Relaxed structures from a DFT study of Co on Zn's site in ZnO (P63mc)

They can include metastable forms and reference structures, such as a clean host or a free molecule. Learned potentials proposed many of the starting structures, and made any amorphous part.

A periodic cell (CoO150Zn149, charge +1, net moment 4 μB), relaxed in HSE06:
300
Lattice="16.2469 0 0 -8.1234 14.0702 0 0 0 15.663" pbc="T T T"
Zn -0.003 1.865 0.004
Zn 3.252 1.865 0.004
Zn -1.633 4.686 0.007
Zn 1.624 4.653 0.013
Zn 4.881 4.686 0.007
Zn -0.014 7.508 0.004
Zn 3.263 7.508 0.004
Zn -1.626 10.319 0
Zn 1.624 10.327 0.008
Zn 4.875 10.319 0
O 0.001 1.879 1.985
O 3.247 1.879 1.984
O 6.496 1.877 1.979
O 9.748 1.877 1.977
O 12.999 1.877 1.979
O -1.621 4.692 1.985
O 1.624 4.698 1.976
O 4.87 4.692 1.985
O 8.121 4.691 1.978
O 11.374 4.691 1.978
O -3.243 7.501 1.98
O 0.011 7.496 1.97
O 3.237 7.496 1.97
O 6.491 7.501 1.98
O 9.748 7.502 1.977
O -4.873 10.316 1.979
O -1.62 10.313 1.981
O 1.624 10.314 1.985
O 4.869 10.313 1.981
O 8.121 10.316 1.979
O -6.499 13.132 1.981
O -3.248 13.131 1.978
O 0 13.131 1.979
O 3.248 13.131 1.979
O 6.497 13.131 1.978
Zn 1.624 0.935 2.611
Zn 4.875 0.936 2.607
Zn 8.123 0.938 2.603
Zn 11.372 0.938 2.603
Zn 14.62 0.936 2.607
Zn -0.002 3.75 2.617
Zn 3.251 3.75 2.617
Zn 6.5 3.751 2.609
Zn 9.748 3.752 2.602
Zn 12.995 3.751 2.609
Zn -1.624 6.565 2.615
Zn 1.624 6.563 2.635
Zn 4.872 6.565 2.615
Zn 8.123 6.566 2.605
Zn 11.373 6.566 2.605
Zn -3.25 9.379 2.608
Zn 0 9.377 2.613
Zn 3.248 9.378 2.613
Zn 6.498 9.379 2.608
Zn 9.748 9.379 2.603
Zn -4.874 12.193 2.604
Zn -1.624 12.193 2.606
Zn 1.624 12.196 2.608
Zn 4.873 12.193 2.606
Zn 8.122 12.193 2.604
O 1.624 0.939 4.596
O 4.872 0.938 4.593
O 8.122 0.938 4.588
O 11.373 0.938 4.588
O 14.623 0.938 4.593
O 0.002 3.754 4.6
O 3.246 3.754 4.6
O 6.495 3.754 4.594
O 9.748 3.753 4.588
O 13 3.754 4.594
O -1.621 6.566 4.598
O 1.624 6.564 4.611
O 4.869 6.566 4.598
O 8.121 6.567 4.59
O 11.374 6.567 4.59
O -3.248 9.378 4.593
O 0.001 9.375 4.596
O 3.247 9.375 4.596
O 6.496 9.378 4.593
O 9.748 9.379 4.589
O -4.874 12.194 4.59
O -1.625 12.192 4.591
O 1.624 12.192 4.593
O 4.873 12.192 4.591
O 8.122 12.194 4.59
Zn -0.001 1.873 5.22
Zn 3.25 1.873 5.22
Zn 6.499 1.875 5.214
Zn 9.748 1.876 5.212
Zn 12.996 1.875 5.214
Zn -1.626 4.689 5.223
Zn 1.624 4.685 5.233
Zn 4.874 4.689 5.223
Zn 8.124 4.69 5.214
Zn 11.371 4.69 5.214
Zn -3.251 7.504 5.218
Zn -0.003 7.505 5.232
Zn 3.251 7.505 5.232
Zn 6.499 7.504 5.218
Zn 9.748 7.504 5.213
Zn -4.875 10.318 5.213
Zn -1.626 10.319 5.217
Zn 1.624 10.319 5.219
Zn 4.874 10.319 5.217
Zn 8.124 10.318 5.213
Zn -6.499 13.13 5.214
Zn -3.25 13.131 5.214
Zn -0.001 13.134 5.213
Zn 3.249 13.134 5.213
Zn 6.498 13.131 5.214
O -0.001 1.878 7.209
O 3.249 1.878 7.209
O 6.498 1.876 7.202
O 9.748 1.877 7.199
O 12.997 1.876 7.202
O -1.623 4.69 7.214
O 1.624 4.688 7.223
O 4.871 4.691 7.214
O 8.123 4.691 7.201
O 11.372 4.691 7.201
O -3.248 7.503 7.206
O 0 7.504 7.222
O 3.249 7.505 7.222
O 6.497 7.503 7.206
O 9.748 7.504 7.2
O -4.874 10.318 7.2
O -1.624 10.318 7.205
O 1.624 10.318 7.209
O 4.872 10.318 7.205
O 8.123 10.318 7.2
O -6.499 13.132 7.201
O -3.25 13.132 7.201
O -0.001 13.133 7.201
O 3.249 13.133 7.201
O 6.498 13.132 7.201
Zn 1.624 0.934 7.824
Zn 4.876 0.936 7.824
Zn 8.124 0.939 7.822
Zn 11.371 0.939 7.822
Zn 14.619 0.936 7.824
Zn -0.004 3.747 7.834
Zn 3.252 3.747 7.834
Zn 6.503 3.75 7.823
Zn 12.992 3.75 7.823
Zn 9.748 3.752 7.821
Zn -1.631 6.565 7.83
Zn 1.624 6.564 7.825
Zn 4.879 6.565 7.83
Zn 8.126 6.566 7.823
Zn 11.37 6.566 7.823
Zn -3.252 9.382 7.822
Zn -0.002 9.388 7.828
Zn 3.25 9.388 7.828
Zn 6.501 9.382 7.822
Zn 9.748 9.381 7.822
Zn -4.875 12.193 7.822
Zn -1.626 12.197 7.823
Zn 1.624 12.2 7.822
Zn 4.874 12.197 7.823
Zn 8.123 12.193 7.822
O 1.624 0.937 9.814
O 4.873 0.939 9.813
O 8.123 0.94 9.81
O 11.372 0.94 9.81
O 14.622 0.939 9.813
O 0.006 3.755 9.835
O 3.243 3.755 9.835
O 6.498 3.753 9.813
O 9.748 3.754 9.81
O 12.997 3.753 9.813
O -1.62 6.569 9.829
O 1.624 6.561 9.832
O 4.868 6.569 9.829
O 8.121 6.568 9.813
O 11.374 6.568 9.813
O -3.249 9.381 9.812
O 0.001 9.378 9.826
O 3.247 9.378 9.826
O 6.497 9.381 9.812
O 9.748 9.38 9.81
O -4.874 12.194 9.81
O -1.624 12.194 9.812
O 1.624 12.198 9.811
O 4.872 12.194 9.812
O 8.122 12.194 9.81
Zn -0.001 1.865 10.434
Zn 3.249 1.865 10.434
Zn 6.5 1.875 10.433
Zn 9.748 1.878 10.433
Zn 12.995 1.875 10.433
Zn -1.634 4.686 10.432
Zn 1.624 4.684 10.415
Zn 4.882 4.686 10.432
Zn 8.126 4.69 10.432
Zn 11.369 4.69 10.432
Zn -3.257 7.51 10.431
Zn -0.003 7.509 10.404
Zn 3.251 7.509 10.404
Zn 6.505 7.51 10.431
Zn 9.748 7.506 10.432
Zn -4.877 10.32 10.432
Zn -1.632 10.324 10.432
Zn 1.624 10.332 10.432
Zn 4.88 10.324 10.432
Zn 8.125 10.32 10.432
Zn -6.499 13.128 10.433
Zn -3.251 13.131 10.432
Zn -0.001 13.137 10.432
Zn 3.25 13.137 10.432
Zn 6.499 13.131 10.432
O 0.008 1.887 12.425
O 3.241 1.887 12.425
O 6.493 1.88 12.421
O 9.748 1.879 12.42
O 13.002 1.88 12.421
O -1.616 4.698 12.423
O 4.864 4.698 12.423
O 8.119 4.696 12.42
O 11.376 4.696 12.42
O -3.227 7.506 12.422
O 0.098 7.475 12.447
O 3.15 7.475 12.447
O 6.476 7.506 12.422
O 9.748 7.505 12.42
O -4.872 10.316 12.42
O -1.616 10.305 12.423
O 1.624 10.321 12.422
O 4.864 10.306 12.423
O 8.121 10.316 12.42
O -6.499 13.132 12.421
O -3.251 13.131 12.42
O -0.003 13.133 12.42
O 3.251 13.133 12.42
O 6.499 13.131 12.42
O 1.624 4.772 12.485
Zn 4.874 0.934 13.045
Zn 8.122 0.942 13.044
Zn 11.373 0.942 13.044
Zn 14.621 0.934 13.045
Zn 6.505 3.752 13.046
Zn 9.748 3.756 13.043
Zn 12.99 3.752 13.046
Co 1.624 6.554 13.036
Zn 8.121 6.57 13.043
Zn 11.374 6.57 13.043
Zn 9.748 9.382 13.046
Zn -4.876 12.192 13.047
Zn -1.626 12.195 13.044
Zn 1.624 12.21 13.046
Zn 4.874 12.196 13.044
Zn 8.124 12.192 13.047
Zn 1.624 0.929 13.053
Zn -0.032 3.733 13.065
Zn 3.28 3.733 13.065
Zn -1.637 6.557 13.053
Zn 4.885 6.557 13.053
Zn -3.254 9.385 13.05
Zn 0.005 9.413 13.06
Zn 3.243 9.413 13.06
Zn 6.502 9.385 13.05
O 1.624 6.546 14.926
O 1.624 0.939 15.036
O 4.873 0.938 15.03
O 8.122 0.938 15.029
O 11.373 0.938 15.029
O 14.622 0.938 15.03
O 0 3.753 15.036
O 3.248 3.753 15.036
O 6.495 3.754 15.029
O 9.748 3.754 15.029
O 13 3.754 15.029
O -1.614 6.564 15.025
O 4.862 6.564 15.025
O 8.118 6.567 15.028
O 11.377 6.567 15.028
O -3.245 9.378 15.033
O 0.007 9.369 15.033
O 3.241 9.369 15.033
O 6.493 9.378 15.033
O 9.748 9.379 15.031
O -4.874 12.193 15.031
O -1.622 12.189 15.029
O 1.624 12.191 15.031
O 4.871 12.189 15.029
O 8.122 12.193 15.031
Zn 6.499 1.875 15.658
Zn 9.748 1.877 15.655
Zn 12.996 1.875 15.658
Zn 8.124 4.69 15.657
Zn 11.371 4.69 15.657
Zn -3.252 7.504 15.661
Zn 6.5 7.504 15.661
Zn 9.748 7.503 15.655
Zn -4.875 10.317 15.658
Zn 8.123 10.317 15.658
Zn -6.499 13.128 15.66
Zn -3.248 13.129 15.657
Zn -0.001 13.135 15.657
Zn 3.249 13.135 15.657
Zn 6.496 13.13 15.657

A periodic cell (CoO150Zn149, net moment 3 μB), relaxed in HSE06:
300
Lattice="16.2469 0 0 -8.1234 14.0702 0 0 0 15.663" pbc="T T T"
O -0.001 1.876 1.982
O 3.249 1.876 1.982
O 6.498 1.876 1.982
O 9.748 1.876 1.982
O 12.997 1.876 1.983
O -1.625 4.69 1.983
O 1.624 4.69 1.982
O 4.874 4.69 1.983
O 8.123 4.69 1.982
O 11.372 4.69 1.982
O -3.25 7.504 1.983
O -0.001 7.504 1.982
O 3.249 7.504 1.982
O 6.498 7.504 1.983
O 9.748 7.504 1.983
O -4.875 10.318 1.982
O -1.625 10.318 1.982
O 1.624 10.318 1.982
O 4.874 10.318 1.982
O 8.123 10.318 1.982
O -6.499 13.132 1.986
O -3.25 13.132 1.982
O 0 13.132 1.983
O 3.249 13.132 1.983
O 6.498 13.132 1.982
Zn 1.624 0.938 2.607
Zn 4.873 0.938 2.606
Zn 8.123 0.938 2.606
Zn 11.372 0.938 2.606
Zn 14.622 0.938 2.607
Zn -0.001 3.752 2.607
Zn 3.249 3.752 2.607
Zn 6.498 3.752 2.606
Zn 9.748 3.752 2.606
Zn 12.997 3.752 2.606
Zn -1.625 6.566 2.607
Zn 1.624 6.566 2.606
Zn 4.873 6.566 2.607
Zn 8.123 6.566 2.606
Zn 11.372 6.566 2.606
Zn -3.25 9.38 2.607
Zn -0.001 9.38 2.606
Zn 3.249 9.38 2.606
Zn 6.498 9.38 2.607
Zn 9.748 9.38 2.606
Zn -4.875 12.195 2.607
Zn -1.625 12.194 2.607
Zn 1.624 12.194 2.607
Zn 4.874 12.194 2.607
Zn 8.123 12.195 2.607
O 1.624 0.938 4.594
O 4.873 0.938 4.593
O 8.123 0.938 4.593
O 11.372 0.938 4.593
O 14.622 0.938 4.593
O -0.001 3.752 4.593
O 3.249 3.752 4.593
O 6.498 3.752 4.593
O 9.748 3.752 4.593
O 12.997 3.752 4.593
O -1.625 6.566 4.593
O 1.624 6.566 4.593
O 4.874 6.566 4.593
O 8.123 6.566 4.593
O 11.372 6.566 4.593
O -3.25 9.38 4.593
O -0.001 9.38 4.593
O 3.249 9.38 4.593
O 6.498 9.38 4.593
O 9.748 9.38 4.593
O -4.874 12.194 4.594
O -1.625 12.194 4.593
O 1.624 12.194 4.593
O 4.874 12.194 4.593
O 8.123 12.194 4.594
Zn 0 1.876 5.217
Zn 3.249 1.876 5.217
Zn 6.498 1.876 5.217
Zn 9.748 1.876 5.217
Zn 12.997 1.876 5.217
Zn -1.625 4.69 5.217
Zn 1.624 4.69 5.217
Zn 4.874 4.69 5.217
Zn 8.123 4.69 5.217
Zn 11.372 4.69 5.217
Zn -3.25 7.504 5.217
Zn -0.001 7.504 5.217
Zn 3.249 7.504 5.217
Zn 6.498 7.504 5.217
Zn 9.748 7.504 5.217
Zn -4.875 10.318 5.217
Zn -1.625 10.318 5.217
Zn 1.624 10.318 5.217
Zn 4.874 10.318 5.217
Zn 8.123 10.318 5.217
Zn -6.499 13.132 5.217
Zn -3.25 13.132 5.217
Zn -0.001 13.132 5.217
Zn 3.249 13.132 5.217
Zn 6.498 13.132 5.217
O 0 1.876 7.204
O 3.249 1.876 7.204
O 6.498 1.876 7.203
O 9.748 1.876 7.203
O 12.997 1.876 7.203
O -1.625 4.69 7.203
O 1.624 4.69 7.203
O 4.874 4.69 7.203
O 8.123 4.69 7.203
O 11.372 4.69 7.203
O -3.25 7.504 7.203
O -0.001 7.504 7.203
O 3.249 7.504 7.203
O 6.498 7.504 7.203
O 9.748 7.504 7.203
O -4.875 10.318 7.204
O -1.625 10.318 7.203
O 1.624 10.318 7.203
O 4.873 10.318 7.203
O 8.123 10.318 7.204
O -6.499 13.132 7.204
O -3.25 13.132 7.204
O -0.001 13.132 7.203
O 3.249 13.132 7.203
O 6.498 13.132 7.204
Zn 1.624 0.938 7.828
Zn 4.874 0.938 7.827
Zn 8.123 0.938 7.827
Zn 11.372 0.938 7.827
Zn 14.622 0.938 7.827
Zn -0.001 3.752 7.827
Zn 3.249 3.752 7.827
Zn 6.498 3.752 7.827
Zn 9.748 3.752 7.827
Zn 12.997 3.752 7.827
Zn -1.625 6.566 7.827
Zn 1.624 6.566 7.827
Zn 4.874 6.566 7.827
Zn 8.123 6.566 7.827
Zn 11.372 6.566 7.827
Zn -3.25 9.38 7.827
Zn -0.001 9.38 7.827
Zn 3.249 9.38 7.827
Zn 6.498 9.38 7.827
Zn 9.748 9.38 7.827
Zn -4.875 12.194 7.828
Zn -1.625 12.194 7.827
Zn 1.624 12.194 7.827
Zn 4.873 12.194 7.827
Zn 8.123 12.194 7.828
O 1.624 0.938 9.815
O 4.874 0.938 9.814
O 8.123 0.938 9.814
O 11.372 0.938 9.814
O 14.621 0.938 9.814
O -0.001 3.752 9.814
O 3.249 3.752 9.814
O 6.498 3.752 9.814
O 9.748 3.752 9.814
O 12.997 3.752 9.814
O -1.625 6.566 9.814
O 1.624 6.566 9.814
O 4.873 6.566 9.814
O 8.123 6.566 9.814
O 11.372 6.566 9.814
O -3.25 9.38 9.814
O -0.001 9.38 9.814
O 3.249 9.38 9.814
O 6.498 9.38 9.814
O 9.748 9.38 9.814
O -4.875 12.195 9.815
O -1.625 12.194 9.814
O 1.624 12.194 9.814
O 4.873 12.194 9.814
O 8.123 12.195 9.815
Zn -0.001 1.876 10.437
Zn 3.249 1.876 10.437
Zn 6.498 1.876 10.438
Zn 9.748 1.876 10.438
Zn 12.997 1.876 10.438
Zn -1.625 4.69 10.438
Zn 1.624 4.69 10.438
Zn 4.874 4.69 10.438
Zn 8.123 4.69 10.438
Zn 11.372 4.69 10.438
Zn -3.25 7.504 10.438
Zn -0.001 7.504 10.438
Zn 3.249 7.504 10.438
Zn 6.498 7.504 10.438
Zn 9.748 7.504 10.438
Zn -4.875 10.318 10.437
Zn -1.625 10.318 10.438
Zn 1.624 10.318 10.438
Zn 4.873 10.318 10.438
Zn 8.123 10.318 10.437
Zn -6.499 13.132 10.44
Zn -3.25 13.133 10.437
Zn 0 13.132 10.438
Zn 3.249 13.132 10.438
Zn 6.498 13.133 10.437
O -0.001 1.877 12.424
O 3.249 1.877 12.424
O 6.498 1.876 12.424
O 9.748 1.876 12.424
O 12.997 1.876 12.424
O -1.626 4.69 12.424
O 1.624 4.69 12.424
O 4.874 4.69 12.424
O 8.123 4.69 12.424
O 11.372 4.69 12.424
O -3.25 7.504 12.424
O -0.001 7.504 12.424
O 3.249 7.504 12.424
O 6.498 7.504 12.424
O 9.748 7.504 12.424
O -4.875 10.317 12.424
O -1.625 10.318 12.424
O 1.624 10.318 12.424
O 4.873 10.318 12.424
O 8.123 10.317 12.424
O -6.499 13.132 12.428
O -3.249 13.133 12.424
O 0 13.132 12.424
O 3.249 13.132 12.424
O 6.497 13.133 12.424
Zn 1.624 0.941 13.048
Zn 4.873 0.938 13.049
Zn 8.123 0.938 13.048
Zn 11.372 0.938 13.048
Zn 14.622 0.938 13.048
Zn -0.001 3.753 13.048
Zn 3.249 3.753 13.048
Zn 6.498 3.752 13.048
Zn 9.748 3.752 13.048
Zn 12.997 3.752 13.048
Zn -1.625 6.566 13.048
Zn 1.624 6.566 13.048
Zn 4.873 6.566 13.048
Zn 8.123 6.566 13.048
Zn 11.372 6.566 13.048
Zn -3.25 9.38 13.048
Zn -0.001 9.38 13.048
Zn 3.249 9.38 13.048
Zn 6.498 9.38 13.048
Zn 9.748 9.38 13.048
Zn -4.872 12.193 13.048
Zn -1.625 12.194 13.048
Zn 1.624 12.194 13.048
Zn 4.873 12.194 13.048
Zn 8.12 12.193 13.048
O 1.624 0.944 15.033
O 4.873 0.938 15.035
O 8.123 0.938 15.035
O 11.372 0.938 15.035
O 14.622 0.938 15.035
O -0.001 3.753 15.035
O 3.249 3.753 15.035
O 6.498 3.752 15.035
O 9.748 3.752 15.035
O 12.997 3.752 15.035
O -1.625 6.566 15.035
O 1.624 6.566 15.035
O 4.873 6.566 15.035
O 8.123 6.566 15.035
O 11.372 6.566 15.035
O -3.249 9.379 15.035
O 0 9.38 15.035
O 3.249 9.38 15.035
O 6.497 9.379 15.035
O 9.748 9.381 15.035
O -4.869 12.191 15.033
O -1.624 12.194 15.035
O 1.624 12.194 15.035
O 4.872 12.194 15.035
O 8.118 12.191 15.033
Zn -0.001 1.878 15.659
Zn 3.249 1.878 15.659
Zn 6.498 1.876 15.659
Zn 9.748 1.876 15.659
Zn 12.997 1.876 15.659
Zn -1.626 4.691 15.659
Zn 1.624 4.691 15.659
Zn 4.874 4.691 15.659
Zn 8.123 4.69 15.659
Zn 11.372 4.69 15.659
Zn -3.25 7.504 15.659
Zn -0.001 7.504 15.659
Zn 3.249 7.504 15.659
Zn 6.498 7.504 15.659
Zn 9.748 7.504 15.659
Zn -4.873 10.317 15.659
Zn -1.625 10.318 15.659
Zn 1.624 10.318 15.659
Zn 4.873 10.318 15.659
Zn 8.121 10.317 15.659
Co -6.499 13.132 15.654
Zn -3.248 13.132 15.659
Zn 0 13.133 15.659
Zn 3.248 13.133 15.659
Zn 6.496 13.132 15.659

A periodic cell (CoO150Zn149, charge +1, net moment 4 μB), relaxed in DD-r2SCAN (23.1% exact exchange):
300
Lattice="16.1289 0 0 -8.0644 13.968 0 0 0 15.5288" pbc="T T T"
Zn -0.004 1.852 0.005
Zn 3.228 1.852 0.005
Zn 1.612 4.621 0.018
Zn -1.62 4.653 0.008
Zn 4.845 4.653 0.008
Zn -3.227 7.449 -0.001
Zn 6.451 7.449 -0.001
Zn -0.011 7.451 0.008
Zn 3.236 7.452 0.008
Zn -1.613 10.243 0.001
Zn 4.837 10.243 0.001
Zn 1.612 10.252 0.009
O 0.001 1.866 1.971
O 3.224 1.866 1.971
O 6.449 1.864 1.964
O 9.677 1.863 1.962
O 12.904 1.864 1.964
O -1.609 4.658 1.972
O 1.612 4.664 1.967
O 4.833 4.658 1.972
O 8.061 4.657 1.963
O 11.292 4.657 1.963
O -3.218 7.447 1.966
O 0.012 7.441 1.959
O 3.212 7.441 1.959
O 6.443 7.447 1.966
O 9.677 7.448 1.962
O -4.837 10.241 1.965
O -1.608 10.237 1.968
O 1.612 10.239 1.972
O 4.832 10.237 1.968
O 8.061 10.241 1.965
O -6.452 13.037 1.966
O -3.225 13.036 1.964
O 0 13.035 1.964
O 3.225 13.035 1.964
O 6.449 13.036 1.964
Zn 1.612 0.928 2.59
Zn 4.839 0.929 2.586
Zn 8.064 0.932 2.58
Zn 11.289 0.932 2.58
Zn 14.514 0.929 2.586
Zn -0.002 3.723 2.598
Zn 3.227 3.723 2.598
Zn 6.452 3.724 2.587
Zn 9.677 3.726 2.58
Zn 12.901 3.724 2.587
Zn -1.611 6.518 2.596
Zn 1.612 6.515 2.62
Zn 4.836 6.518 2.596
Zn 8.063 6.519 2.583
Zn 11.29 6.519 2.583
Zn -3.226 9.311 2.586
Zn 0.001 9.309 2.594
Zn 3.224 9.309 2.594
Zn 6.451 9.311 2.586
Zn 9.677 9.311 2.581
Zn -4.838 12.104 2.582
Zn -1.613 12.104 2.584
Zn 1.612 12.107 2.586
Zn 4.837 12.104 2.584
Zn 8.063 12.104 2.582
O 1.612 0.933 4.56
O 4.837 0.932 4.556
O 8.063 0.932 4.551
O 11.29 0.932 4.551
O 14.516 0.932 4.556
O 0.002 3.727 4.566
O 3.222 3.727 4.566
O 6.448 3.727 4.558
O 9.677 3.726 4.551
O 12.906 3.727 4.558
O -1.608 6.519 4.564
O 1.612 6.517 4.581
O 4.833 6.519 4.564
O 8.062 6.519 4.553
O 11.292 6.519 4.553
O -3.224 9.31 4.556
O 0.001 9.306 4.562
O 3.223 9.306 4.562
O 6.449 9.31 4.556
O 9.677 9.311 4.551
O -4.839 12.105 4.553
O -1.613 12.104 4.554
O 1.612 12.103 4.556
O 4.837 12.104 4.554
O 8.063 12.105 4.553
Zn -0.002 1.86 5.177
Zn 3.226 1.86 5.177
Zn 6.452 1.862 5.17
Zn 9.677 1.863 5.167
Zn 12.901 1.862 5.17
Zn -1.614 4.655 5.182
Zn 1.612 4.651 5.194
Zn 4.839 4.655 5.182
Zn 8.065 4.656 5.169
Zn 11.288 4.656 5.169
Zn -3.228 7.45 5.174
Zn 6.452 7.45 5.174
Zn 9.677 7.45 5.168
Zn -0.003 7.451 5.193
Zn 3.228 7.451 5.193
Zn -4.84 10.243 5.168
Zn -1.614 10.244 5.173
Zn 1.612 10.245 5.177
Zn 4.839 10.244 5.173
Zn 8.064 10.243 5.168
Zn -6.452 13.034 5.169
Zn -3.226 13.036 5.169
Zn -0.001 13.039 5.169
Zn 3.225 13.039 5.169
Zn 6.451 13.036 5.169
O 6.45 1.863 7.142
O 9.677 1.864 7.139
O 12.903 1.863 7.142
O 8.064 4.657 7.142
O 11.29 4.657 7.142
O -3.225 7.449 7.148
O 6.449 7.449 7.148
O 9.677 7.45 7.141
O -4.839 10.243 7.14
O -1.612 10.244 7.146
O 4.837 10.244 7.147
O 8.064 10.243 7.14
O -6.452 13.036 7.141
O -3.227 13.037 7.142
O -0.001 13.038 7.141
O 3.226 13.038 7.141
O 6.451 13.037 7.142
O -0.001 1.864 7.151
O 3.225 1.864 7.151
O -1.611 4.657 7.157
O 1.612 4.654 7.169
O 4.835 4.657 7.157
O 0 7.45 7.168
O 3.225 7.45 7.168
O 1.612 10.244 7.151
Zn 1.612 0.927 7.758
Zn 4.841 0.929 7.757
Zn 8.065 0.933 7.755
Zn 11.288 0.933 7.755
Zn 14.512 0.929 7.757
Zn -0.005 3.719 7.77
Zn 3.229 3.719 7.77
Zn 6.456 3.723 7.757
Zn 9.677 3.725 7.755
Zn 12.897 3.723 7.757
Zn -1.62 6.518 7.766
Zn 1.612 6.517 7.765
Zn 4.845 6.518 7.766
Zn 8.067 6.519 7.756
Zn 11.287 6.519 7.756
Zn -3.229 9.315 7.756
Zn -0.002 9.321 7.763
Zn 3.227 9.321 7.763
Zn 6.454 9.315 7.756
Zn 9.677 9.313 7.755
Zn -4.84 12.105 7.755
Zn -1.614 12.109 7.756
Zn 1.612 12.113 7.755
Zn 4.838 12.109 7.756
Zn 8.064 12.105 7.755
O 1.612 0.93 9.732
O 4.839 0.932 9.732
O 8.064 0.934 9.728
O 11.289 0.934 9.728
O 14.515 0.932 9.732
O 6.451 3.726 9.731
O 9.677 3.727 9.728
O 12.902 3.726 9.731
O -1.61 6.521 9.749
O 4.834 6.521 9.749
O 8.063 6.52 9.731
O 11.29 6.52 9.731
O -3.226 9.314 9.73
O 0.001 9.312 9.746
O 3.224 9.312 9.746
O 6.45 9.314 9.73
O 9.677 9.312 9.728
O -4.839 12.106 9.728
O -1.612 12.107 9.73
O 1.612 12.111 9.729
O 4.837 12.107 9.73
O 8.063 12.106 9.728
O 0.005 3.727 9.756
O 3.22 3.727 9.756
O 1.612 6.513 9.758
Zn -0.002 1.85 10.345
Zn 3.226 1.85 10.345
Zn 6.453 1.862 10.344
Zn 9.677 1.865 10.344
Zn 12.9 1.862 10.344
Zn 1.612 4.647 10.33
Zn -1.623 4.652 10.344
Zn 4.847 4.652 10.344
Zn 8.067 4.657 10.343
Zn 11.286 4.657 10.343
Zn -3.235 7.456 10.342
Zn -0.005 7.457 10.317
Zn 3.23 7.457 10.317
Zn 6.459 7.456 10.342
Zn 9.677 7.452 10.343
Zn -4.842 10.245 10.343
Zn 8.066 10.245 10.343
Zn -1.621 10.251 10.343
Zn 1.612 10.259 10.344
Zn 4.845 10.251 10.343
Zn -6.452 13.032 10.344
Zn -3.227 13.036 10.343
Zn -0.002 13.043 10.344
Zn 3.226 13.043 10.344
Zn 6.452 13.036 10.343
O 0.008 1.871 12.321
O 3.217 1.871 12.321
O 6.445 1.867 12.317
O 9.677 1.866 12.316
O 12.908 1.867 12.317
O -1.603 4.666 12.32
O 4.827 4.666 12.32
O 8.06 4.662 12.316
O 11.293 4.662 12.316
O 0.094 7.424 12.342
O 3.131 7.424 12.342
O -3.205 7.453 12.318
O 6.429 7.453 12.318
O 9.677 7.451 12.316
O -4.838 10.242 12.316
O -1.606 10.232 12.319
O 1.612 10.246 12.319
O 4.83 10.232 12.319
O 8.062 10.242 12.316
O -6.452 13.036 12.317
O -3.227 13.035 12.316
O -0.003 13.038 12.316
O 3.228 13.038 12.316
O 6.452 13.035 12.316
O 1.612 4.733 12.381
Zn 1.612 0.92 12.943
Zn 4.839 0.927 12.934
Zn 8.063 0.936 12.932
Zn 11.291 0.936 12.932
Zn 14.515 0.927 12.934
Zn 6.456 3.726 12.934
Zn 9.677 3.73 12.931
Zn 12.897 3.726 12.934
Zn -1.624 6.513 12.941
Co 1.612 6.505 12.923
Zn 4.848 6.513 12.941
Zn 8.062 6.524 12.932
Zn 11.292 6.524 12.932
Zn -3.231 9.318 12.94
Zn 0.003 9.345 12.948
Zn 3.221 9.345 12.948
Zn 6.455 9.318 12.94
Zn 9.677 9.314 12.935
Zn -4.84 12.104 12.935
Zn -1.615 12.107 12.933
Zn 1.612 12.121 12.935
Zn 4.839 12.107 12.933
Zn 8.065 12.104 12.935
Zn -0.031 3.704 12.954
Zn 3.255 3.704 12.954
O 1.612 6.496 14.805
O 1.612 0.933 14.91
O 4.837 0.931 14.904
O 8.063 0.932 14.903
O 11.29 0.932 14.903
O 14.516 0.931 14.904
O 0 3.726 14.911
O 3.224 3.726 14.911
O 6.447 3.728 14.903
O 9.677 3.728 14.902
O 12.906 3.728 14.903
O -1.6 6.517 14.899
O 4.825 6.517 14.899
O 8.058 6.52 14.901
O 11.295 6.52 14.901
O -3.221 9.309 14.907
O 0.008 9.299 14.907
O 3.217 9.299 14.907
O 6.445 9.309 14.907
O 9.677 9.311 14.905
O -4.838 12.104 14.905
O -1.61 12.1 14.903
O 1.612 12.102 14.904
O 4.835 12.1 14.903
O 8.063 12.104 14.905
Zn 6.452 1.862 15.524
Zn 9.677 1.864 15.52
Zn 12.901 1.862 15.524
Zn 8.065 4.657 15.523
Zn 11.288 4.657 15.523
Zn 9.677 7.448 15.521
Zn -4.839 10.242 15.524
Zn 8.063 10.242 15.524
Zn -6.452 13.032 15.526
Zn -3.224 13.034 15.523
Zn -0.001 13.04 15.523
Zn 3.225 13.04 15.523
Zn 6.448 13.034 15.523
